Relaxed structures from a DFT study of an adatom of K on free-standing monolayer 2H-MoS2

They can include metastable forms and reference structures, such as a clean host or a free molecule. Learned potentials proposed many of the starting structures, and made any amorphous part.

A slab (KMo36S72, net moment 1 μB), relaxed in rev-vdW-DF2:
109
Lattice="19.0201 0 0 -9.5101 16.4719 0 0 0 19" pbc="T T F"
S 0 1.833 6.699
S 3.176 1.832 6.689
S 6.344 1.831 6.688
S 9.511 1.833 6.685
S 12.678 1.832 6.688
S 15.846 1.833 6.69
S -1.589 4.577 6.686
S 1.589 4.577 6.686
S 4.758 4.577 6.686
S 7.926 4.575 6.684
S 11.095 4.576 6.685
S 14.262 4.577 6.687
S -3.171 7.322 6.683
S -0.001 7.322 6.683
S 3.171 7.322 6.682
S 6.343 7.32 6.684
S 9.51 7.32 6.684
S 12.678 7.32 6.685
S -4.756 10.066 6.684
S -1.586 10.066 6.682
S 1.586 10.067 6.681
S 4.755 10.066 6.683
S 7.925 10.063 6.688
S 11.095 10.063 6.688
S -6.341 12.808 6.689
S -3.169 12.812 6.686
S 0 12.813 6.683
S 3.17 12.812 6.685
S 6.341 12.808 6.688
S 9.51 12.806 6.691
S -7.922 15.555 6.7
S -4.752 15.559 6.689
S -1.584 15.557 6.685
S 1.585 15.558 6.685
S 4.753 15.56 6.688
S 7.923 15.556 6.7
Mo -1.586 8.237 8.248
Mo 1.586 8.237 8.248
Mo 4.756 8.236 8.249
Mo -3.17 10.98 8.25
Mo 0 10.982 8.248
Mo 3.17 10.981 8.249
Mo 1.584 13.727 8.25
Mo 0 0.001 8.262
Mo 3.182 0.007 8.257
Mo 6.345 0 8.253
Mo 9.51 0.001 8.251
Mo 12.676 0.001 8.253
Mo 15.839 0.007 8.257
Mo 4.76 2.748 8.256
Mo 7.928 2.747 8.252
Mo 11.093 2.748 8.252
Mo 14.261 2.748 8.257
Mo 1.597 2.752 8.255
Mo 17.425 2.753 8.256
Mo -3.173 5.495 8.252
Mo 0 5.493 8.25
Mo 3.173 5.495 8.25
Mo 6.343 5.491 8.251
Mo 9.51 5.491 8.251
Mo 12.677 5.492 8.252
Mo -4.756 8.236 8.25
Mo 7.925 8.233 8.251
Mo 11.094 8.233 8.252
Mo -6.338 10.977 8.253
Mo 6.338 10.977 8.253
Mo 9.51 10.976 8.257
Mo -4.753 13.726 8.254
Mo -1.584 13.727 8.25
Mo 4.754 13.726 8.253
Mo 7.925 13.714 8.258
Mo 11.095 13.714 8.258
S 3.178 1.835 9.824
S 6.348 1.831 9.819
S 9.51 1.832 9.818
S 12.673 1.831 9.819
S 15.843 1.836 9.824
S 0.001 1.853 9.813
S -1.589 4.585 9.817
S 1.59 4.585 9.817
S 4.759 4.582 9.818
S 7.926 4.576 9.818
S 11.094 4.577 9.818
S 14.261 4.582 9.819
S -3.17 7.325 9.816
S 0 7.325 9.814
S 3.17 7.324 9.815
S 6.341 7.32 9.816
S 9.509 7.319 9.818
S 12.679 7.32 9.817
S -4.753 10.064 9.817
S -1.585 10.066 9.815
S 1.585 10.066 9.814
S 4.752 10.064 9.816
S 7.921 10.059 9.819
S 11.098 10.059 9.82
S -6.335 12.803 9.819
S -3.166 12.809 9.816
S 0 12.811 9.815
S 3.167 12.809 9.816
S 6.335 12.803 9.819
S 9.51 12.803 9.825
S -7.907 15.547 9.815
S 7.908 15.547 9.815
S -4.745 15.557 9.82
S -1.582 15.555 9.818
S 1.583 15.556 9.818
S 4.746 15.557 9.819
K 0 0.001 12.319

A slab (KMo81S162, net moment 1 μB), relaxed in r2SCAN+rVV10:
244
Lattice="28.5506 0 0 -14.2753 24.7256 0 0 0 19" pbc="T T F"
S 0 1.835 6.703
S 3.18 1.834 6.694
S 6.35 1.834 6.691
S 9.52 1.834 6.686
S 12.69 1.832 6.682
S 15.861 1.832 6.682
S 19.031 1.833 6.685
S 22.202 1.834 6.691
S 25.373 1.835 6.694
S -1.59 4.581 6.69
S 1.59 4.582 6.69
S 4.763 4.581 6.689
S 7.934 4.58 6.686
S 11.105 4.58 6.683
S 14.275 4.58 6.682
S 17.446 4.58 6.683
S 20.617 4.581 6.686
S 23.787 4.581 6.691
S -3.175 7.329 6.685
S -0.001 7.328 6.686
S 3.175 7.328 6.684
S 6.348 7.327 6.685
S 9.519 7.327 6.683
S 12.69 7.326 6.682
S 15.861 7.326 6.682
S 19.032 7.327 6.683
S 22.202 7.327 6.686
S -4.76 10.075 6.683
S -1.587 10.074 6.683
S 1.587 10.074 6.683
S 4.76 10.075 6.683
S 7.932 10.074 6.682
S 11.104 10.073 6.682
S 14.275 10.073 6.682
S 17.446 10.073 6.682
S 20.619 10.074 6.682
S -6.346 12.82 6.682
S -3.173 12.821 6.681
S 0 12.821 6.682
S 3.173 12.821 6.681
S 6.346 12.82 6.682
S 9.517 12.82 6.682
S 12.689 12.818 6.683
S 15.862 12.818 6.683
S 19.033 12.82 6.682
S -7.93 15.566 6.683
S -4.759 15.568 6.681
S -1.586 15.568 6.681
S 1.586 15.568 6.681
S 4.759 15.568 6.681
S 7.93 15.566 6.683
S 11.103 15.565 6.685
S 14.275 15.564 6.686
S 17.447 15.565 6.685
S -9.517 18.313 6.686
S -6.345 18.314 6.683
S -3.172 18.315 6.682
S 0 18.316 6.681
S 3.172 18.315 6.682
S 6.345 18.314 6.683
S 9.516 18.313 6.685
S 12.689 18.31 6.691
S 15.861 18.311 6.691
S -11.103 21.058 6.693
S -7.93 21.062 6.688
S -4.758 21.064 6.683
S -1.586 21.063 6.681
S 1.586 21.063 6.681
S 4.758 21.063 6.683
S 7.93 21.063 6.688
S 11.103 21.059 6.692
S 14.275 21.056 6.695
S -12.686 23.808 6.704
S -9.513 23.812 6.692
S -6.342 23.811 6.687
S -3.171 23.811 6.683
S 0 23.811 6.682
S 3.171 23.811 6.683
S 6.342 23.811 6.687
S 9.513 23.813 6.692
S 12.687 23.809 6.704
Mo 3.185 0.006 8.25
Mo 6.352 0.001 8.245
Mo 9.521 0.002 8.24
Mo 12.69 0.001 8.238
Mo 15.86 0.001 8.238
Mo 19.03 0.001 8.24
Mo 22.2 0.001 8.245
Mo 25.367 0.007 8.25
Mo 11.106 2.749 8.239
Mo 14.275 2.748 8.238
Mo 17.445 2.749 8.239
Mo 1.599 2.755 8.248
Mo 4.766 2.752 8.248
Mo 7.937 2.751 8.242
Mo 20.615 2.751 8.243
Mo 23.786 2.751 8.249
Mo 26.954 2.755 8.248
Mo -3.176 5.501 8.243
Mo 0 5.498 8.242
Mo 3.177 5.501 8.242
Mo 6.35 5.498 8.241
Mo 9.52 5.496 8.239
Mo 12.69 5.496 8.238
Mo 15.86 5.496 8.238
Mo 19.031 5.496 8.239
Mo 22.2 5.498 8.242
Mo -4.762 8.244 8.24
Mo -1.588 8.245 8.239
Mo 1.588 8.245 8.239
Mo 4.762 8.244 8.239
Mo 7.933 8.244 8.239
Mo 11.105 8.242 8.238
Mo 14.275 8.242 8.238
Mo 17.446 8.242 8.238
Mo 20.617 8.244 8.239
Mo -6.346 10.99 8.238
Mo -3.173 10.99 8.237
Mo 0 10.99 8.237
Mo 3.173 10.99 8.237
Mo 6.346 10.99 8.238
Mo 9.518 10.989 8.238
Mo 12.69 10.987 8.238
Mo 15.861 10.987 8.238
Mo 19.033 10.989 8.238
Mo -7.931 13.735 8.238
Mo -4.759 13.736 8.237
Mo -1.586 13.737 8.236
Mo 1.586 13.737 8.236
Mo 4.759 13.736 8.237
Mo 7.931 13.735 8.238
Mo 11.103 13.733 8.239
Mo 14.275 13.733 8.239
Mo 17.448 13.733 8.239
Mo -9.516 16.48 8.24
Mo -6.344 16.482 8.237
Mo -3.172 16.483 8.236
Mo 0 16.484 8.236
Mo 3.172 16.483 8.236
Mo 6.344 16.482 8.237
Mo 9.516 16.48 8.24
Mo 12.689 16.477 8.242
Mo 15.861 16.477 8.242
Mo -11.101 19.225 8.245
Mo -7.93 19.228 8.24
Mo -4.758 19.231 8.237
Mo -1.586 19.231 8.236
Mo 1.586 19.231 8.236
Mo 4.758 19.231 8.237
Mo 7.929 19.228 8.24
Mo 11.1 19.225 8.244
Mo 14.275 19.223 8.249
Mo -9.514 21.977 8.246
Mo -6.341 21.979 8.241
Mo -3.171 21.978 8.237
Mo 0 21.979 8.237
Mo 3.171 21.978 8.237
Mo 6.342 21.979 8.24
Mo 9.515 21.977 8.245
Mo 0 0.001 8.254
Mo 12.688 21.965 8.25
Mo 15.862 21.965 8.25
S 3.183 1.838 9.804
S 6.355 1.834 9.799
S 9.523 1.834 9.795
S 12.691 1.832 9.793
S 15.86 1.832 9.793
S 19.028 1.833 9.795
S 22.196 1.834 9.799
S 25.37 1.838 9.804
S 0.001 1.853 9.795
S -1.591 4.59 9.798
S 1.592 4.59 9.797
S 4.765 4.588 9.797
S 7.937 4.582 9.796
S 11.107 4.58 9.794
S 14.275 4.58 9.793
S 17.444 4.58 9.794
S 20.614 4.582 9.797
S 23.785 4.588 9.799
S -3.175 7.333 9.796
S 0 7.333 9.793
S 3.175 7.333 9.795
S 6.349 7.33 9.794
S 9.52 7.328 9.794
S 12.69 7.327 9.793
S 15.861 7.327 9.793
S 19.031 7.328 9.794
S 22.201 7.33 9.795
S -4.76 10.077 9.793
S -1.587 10.077 9.792
S 1.587 10.077 9.792
S 4.76 10.077 9.793
S 7.932 10.075 9.793
S 11.104 10.073 9.793
S 14.275 10.072 9.793
S 17.447 10.073 9.793
S 20.619 10.075 9.793
S -6.345 12.821 9.792
S -3.172 12.822 9.792
S 0 12.822 9.791
S 3.172 12.822 9.792
S 6.345 12.821 9.792
S 9.516 12.819 9.793
S 12.689 12.817 9.794
S 15.862 12.817 9.794
S 19.034 12.819 9.793
S -7.928 15.565 9.793
S -4.757 15.568 9.792
S -1.586 15.568 9.791
S 1.586 15.568 9.791
S 4.757 15.568 9.792
S 7.928 15.565 9.793
S 11.101 15.562 9.795
S 14.275 15.561 9.797
S 17.449 15.562 9.795
S -9.513 18.309 9.796
S -6.342 18.313 9.794
S -3.171 18.314 9.791
S 0 18.315 9.791
S 3.171 18.314 9.791
S 6.342 18.313 9.794
S 9.512 18.309 9.796
S 12.685 18.305 9.799
S 15.865 18.305 9.799
S -11.097 21.052 9.8
S -7.925 21.059 9.796
S -4.755 21.062 9.793
S -1.585 21.062 9.792
S 1.585 21.062 9.792
S 4.755 21.062 9.794
S 7.925 21.059 9.795
S 11.096 21.053 9.8
S 14.275 21.052 9.805
S -12.672 23.8 9.796
S -9.505 23.809 9.8
S -6.337 23.809 9.797
S -3.169 23.809 9.793
S 0 23.81 9.792
S 3.169 23.809 9.793
S 6.338 23.809 9.797
S 9.506 23.81 9.8
S 12.672 23.801 9.796
K 0 0.003 12.319
